Relaxed structures: SnS2 on ZrNBr

In the stack, the two sheets are strained by up to about 3% to share a cell.

The stack (Br14N14S14Sn7Zr14), relaxed in r2SCAN+rVV10:
63
Lattice="9.6567 0 0 4.8283 8.3629 0 0 0 26.9358" pbc="T T F"
Br 2.07 0.398 7.002
Br 8.277 1.593 7.002
Br 4.828 2.788 7.002
Br 11.036 3.982 7.003
Br 7.588 5.177 7.003
Br 4.138 6.371 7.002
Br 10.346 7.566 7.003
Zr 0 0 8.977
Zr 6.207 1.194 8.979
Zr 2.758 2.391 8.979
Zr 8.966 3.585 8.979
Zr 5.519 4.779 8.98
Zr 11.726 5.972 8.98
Zr 8.278 7.169 8.98
N 4.138 0.797 9.416
N 10.346 1.991 9.416
N 6.897 3.185 9.416
N 3.45 4.38 9.416
N 9.657 5.575 9.416
N 6.208 6.77 9.416
N 12.416 7.964 9.416
N 0 0 11.142
N 6.208 1.194 11.141
N 2.757 2.39 11.141
N 8.966 3.585 11.141
N 5.519 4.779 11.142
N 11.726 5.972 11.141
N 8.278 7.168 11.142
Zr 4.139 0.797 11.577
Zr 10.346 1.991 11.578
Zr 6.897 3.186 11.577
Zr 3.449 4.38 11.578
Zr 9.657 5.575 11.578
Zr 6.208 6.77 11.579
Zr 12.416 7.964 11.578
Br 4.825 2.786 13.541
Br 2.071 0.394 13.558
Br 8.279 1.598 13.553
Br 11.035 3.98 13.56
Br 7.585 5.18 13.557
Br 4.137 6.372 13.56
Br 10.352 7.566 13.553
S 7.893 0.563 17.001
S 1.687 1.768 17
S 5.143 2.96 17.01
S 8.591 4.149 16.998
S 12.037 5.349 16.996
S 5.832 6.542 16.996
S 9.271 7.738 17.001
Sn 0.309 0.169 18.469
Sn 3.758 1.363 18.471
Sn 7.209 2.561 18.47
Sn 10.658 3.755 18.468
Sn 4.448 4.949 18.47
Sn 7.896 6.143 18.469
Sn 11.346 7.338 18.468
S 5.828 0.967 19.939
S 9.277 2.161 19.937
S 3.068 3.357 19.938
S 6.518 4.551 19.939
S 9.968 5.746 19.938
S 13.416 6.939 19.939
S 7.207 8.136 19.938
